Relaxed structures from a DFT study of Ti(NMe2)4 adsorbed on bare C54-TiSi2(001)

They can include metastable forms and reference structures, such as a clean host or a free molecule. Learned potentials proposed many of the starting structures, and made any amorphous part.

A slab (8 C, 24 H, 4 N, 64 Si and 33 Ti atoms), relaxed in optB88-vdW with the first 48 atoms held:
133
Lattice="12.6778 0 0 -1.7814 12.6219 0 0 0 30.312" pbc="T T F"
Si 5.014 0.257 5.052
Ti 2.265 0.789 5.052
Si 12.195 1.321 5.052
Si 9.545 1.835 5.052
Ti 6.797 2.366 5.052
Si 4.05 2.899 5.052
Si 1.398 3.412 5.052
Ti 11.329 3.945 5.052
Si 8.581 4.476 5.052
Si 5.93 4.99 5.052
Ti 3.183 5.522 5.052
Si 0.434 6.054 5.052
Si 10.462 6.568 5.052
Ti 7.714 7.1 5.052
Si 4.966 7.632 5.052
Si 2.316 8.146 5.052
Ti -0.433 8.677 5.052
Si 9.498 9.21 5.052
Si 6.847 9.723 5.052
Ti 4.099 10.256 5.052
Si 1.351 10.787 5.052
Si -1.299 11.3 5.052
Ti 8.631 11.833 5.052
Si 5.883 12.365 5.052
Ti 0 0 7.201
Si 9.93 0.532 7.201
Si 7.279 1.046 7.201
Ti 4.532 1.578 7.201
Si 1.783 2.11 7.201
Si 11.811 2.623 7.201
Ti 9.063 3.156 7.201
Si 6.315 3.688 7.201
Si 3.665 4.201 7.201
Ti 0.916 4.733 7.201
Si 10.847 5.265 7.201
Si 8.196 5.779 7.201
Ti 5.448 6.311 7.201
Si 2.701 6.843 7.201
Si 0.049 7.357 7.201
Ti 9.98 7.889 7.201
Si 7.231 8.421 7.201
Si 4.581 8.934 7.201
Ti 1.834 9.466 7.201
Si -0.914 9.999 7.201
Si 9.113 10.512 7.201
Ti 6.364 11.045 7.201
Si 3.617 11.576 7.201
Si 0.966 12.089 7.201
Si 0.817 1.076 9.326
Si 8.243 2.081 9.327
Si -0.037 3.72 9.327
Si 1.851 5.749 9.344
Si 6.369 7.37 9.315
Ti 3.64 7.889 9.318
Si 0.911 8.409 9.315
Si 5.43 10.028 9.345
Si 7.316 12.058 9.326
Si 3.738 0.481 9.365
Ti 10.869 1.579 9.4
Si 5.325 2.675 9.366
Si 9.933 4.238 9.428
Ti 7.226 4.743 9.391
Si 4.476 5.335 9.351
Ti 11.775 6.322 9.363
Si 9.063 6.84 9.42
Si 10.897 8.936 9.421
Ti 8.184 9.456 9.36
Si 2.805 10.443 9.352
Ti 0.055 11.035 9.393
Si 10.026 11.54 9.427
Ti 6.346 0.018 9.462
Ti 2.716 3.137 9.461
Si 2.176 0.571 11.23
Si 6.886 2.586 11.232
Si -0.501 4.856 11.415
Si 6.746 6.213 11.388
Ti 1.355 7.083 11.437
Ti 5.926 8.693 11.44
Si 0.537 9.562 11.392
Si 7.781 10.922 11.412
Si 11.618 0.182 11.491
Ti 8.69 0.743 11.477
Ti 0.373 2.413 11.478
Si 10.123 2.978 11.494
Ti 4.877 4.097 11.475
Si 4.132 6.688 11.545
Si 11.337 7.661 11.54
Si 8.622 8.12 11.532
Si 3.149 9.09 11.545
Ti 2.403 11.681 11.476
Si 1.99 4.604 11.557
Si 5.291 11.173 11.557
Ti 9.597 5.623 11.72
Ti 10.359 10.16 11.716
Si 6.116 0.548 12.284
Si 2.947 2.607 12.285
H 6.738 7.805 13.598
H 0.514 7.971 13.643
N 9.521 5.608 13.794
N 10.423 10.189 13.789
H 7.387 5.726 13.887
Ti 9.965 7.897 13.926
H -0.122 10.064 13.887
H 8.055 4.112 14.212
H 11.55 5.073 14.188
H 8.395 10.731 14.181
H -0.786 11.68 14.205
H 10.388 3.725 14.283
H 9.562 12.076 14.271
C 8.218 5.195 14.359
C -0.953 10.599 14.355
C 10.539 4.797 14.498
C 9.407 11.004 14.49
C 0.334 7.56 14.649
C 6.904 8.245 14.596
H 6.494 9.275 14.611
H 0.747 6.532 14.695
N 8.314 8.231 14.937
N 11.597 7.575 14.968
H 6.299 7.646 15.303
H 8.182 5.404 15.443
H 0.925 8.177 15.352
H -0.92 10.394 15.44
H 10.453 4.928 15.588
H 9.492 10.878 15.58
C 8.451 8.624 16.338
C 11.434 7.195 16.37
H -0.645 6.298 16.605
H 10.393 6.957 16.612
H 9.487 8.861 16.599
H 7.851 9.526 16.552
H 8.096 7.828 17.019
H -0.906 8 17.05

The free adsorbate (8 C, 24 H, 4 N and 1 Ti atoms), relaxed in optB88-vdW:
37
pbc="F F F"
Ti 0.001 0 0.001
C -1.569 -0.824 -2.301
N -1.634 -0.195 -0.993
C -2.988 0.135 -0.6
H -2.172 -1.751 -2.34
H -1.949 -0.154 -3.094
H -0.533 -1.087 -2.554
H -3.457 0.839 -1.313
H -2.998 0.598 0.393
H -3.632 -0.764 -0.563
C 2.436 -1.794 -0.426
N 1.033 -1.619 -0.11
C 0.337 -2.883 0.064
H 2.574 -2.375 -1.357
H 2.923 -0.823 -0.559
H 2.967 -2.34 0.376
H -0.729 -2.712 0.272
H 0.754 -3.464 0.907
H 0.408 -3.517 -0.839
C 0.833 2.162 -1.987
N 1.021 1.452 -0.739
C 2.104 2.001 0.06
H 0.005 1.725 -2.556
H 1.741 2.125 -2.616
H 0.602 3.231 -1.816
H 2.198 1.457 1.01
H 3.074 1.93 -0.465
H 1.936 3.068 0.297
C -0.284 -0.498 3
N -0.417 0.363 1.843
C -0.867 1.701 2.189
H 0.064 -1.492 2.701
H 0.439 -0.089 3.73
H -1.247 -0.615 3.531
H -0.927 2.333 1.293
H -1.868 1.685 2.658
H -0.179 2.191 2.903

A slab (64 Si and 32 Ti atoms), relaxed in optB88-vdW with the first 48 atoms held:
96
Lattice="12.6778 0 0 -1.7814 12.6219 0 0 0 30.312" pbc="T T F"
Si 5.014 0.257 5.052
Ti 2.265 0.789 5.052
Si 12.195 1.321 5.052
Si 9.545 1.835 5.052
Ti 6.797 2.366 5.052
Si 4.05 2.899 5.052
Si 1.398 3.412 5.052
Ti 11.329 3.945 5.052
Si 8.581 4.476 5.052
Si 5.93 4.99 5.052
Ti 3.183 5.522 5.052
Si 0.434 6.054 5.052
Si 10.462 6.568 5.052
Ti 7.714 7.1 5.052
Si 4.966 7.632 5.052
Si 2.316 8.146 5.052
Ti -0.433 8.677 5.052
Si 9.498 9.21 5.052
Si 6.847 9.723 5.052
Ti 4.099 10.256 5.052
Si 1.351 10.787 5.052
Si -1.299 11.3 5.052
Ti 8.631 11.833 5.052
Si 5.883 12.365 5.052
Ti 0 0 7.201
Si 9.93 0.532 7.201
Si 7.279 1.046 7.201
Ti 4.532 1.578 7.201
Si 1.783 2.11 7.201
Si 11.811 2.623 7.201
Ti 9.063 3.156 7.201
Si 6.315 3.688 7.201
Si 3.665 4.201 7.201
Ti 0.916 4.733 7.201
Si 10.847 5.265 7.201
Si 8.196 5.779 7.201
Ti 5.448 6.311 7.201
Si 2.701 6.843 7.201
Si 0.049 7.357 7.201
Ti 9.98 7.889 7.201
Si 7.231 8.421 7.201
Si 4.581 8.934 7.201
Ti 1.834 9.466 7.201
Si -0.914 9.999 7.201
Si 9.113 10.512 7.201
Ti 6.364 11.045 7.201
Si 3.617 11.576 7.201
Si 0.966 12.089 7.201
Si 0.827 1.082 9.323
Si 8.236 2.073 9.323
Si -0.032 3.719 9.343
Si 1.85 5.754 9.348
Ti 3.641 7.889 9.313
Si 5.431 10.024 9.348
Si 7.314 12.059 9.343
Si 3.743 0.474 9.363
Ti 10.87 1.578 9.438
Si 5.321 2.682 9.363
Si 9.947 4.19 9.397
Ti 7.24 4.742 9.41
Si 4.478 5.333 9.358
Ti 11.768 6.309 9.363
Si 9.045 6.856 9.355
Si 6.369 7.345 9.352
Si 0.913 8.432 9.352
Si 10.914 8.921 9.355
Ti 8.191 9.469 9.363
Si 2.803 10.444 9.358
Ti 0.041 11.036 9.41
Si 10.012 11.588 9.397
Ti 6.347 0.018 9.459
Ti 2.716 3.138 9.459
Si 2.199 0.585 11.218
Si 6.865 2.571 11.218
Ti 1.33 7.076 11.448
Ti 5.952 8.702 11.448
Si 11.642 0.133 11.525
Ti 8.68 0.751 11.479
Ti 0.383 2.405 11.479
Si 10.098 3.023 11.524
Ti 4.884 4.118 11.492
Si -0.503 4.854 11.472
Ti 9.588 5.606 11.493
Si 6.807 6.201 11.473
Si 4.128 6.715 11.549
Si 11.301 7.687 11.48
Si 8.658 8.091 11.48
Si 3.154 9.062 11.549
Si 0.474 9.576 11.473
Ti 10.371 10.172 11.493
Si 7.785 10.923 11.472
Ti 2.398 11.659 11.492
Si 1.987 4.603 11.553
Si 5.295 11.175 11.553
Si 6.099 0.54 12.271
Si 2.963 2.616 12.271
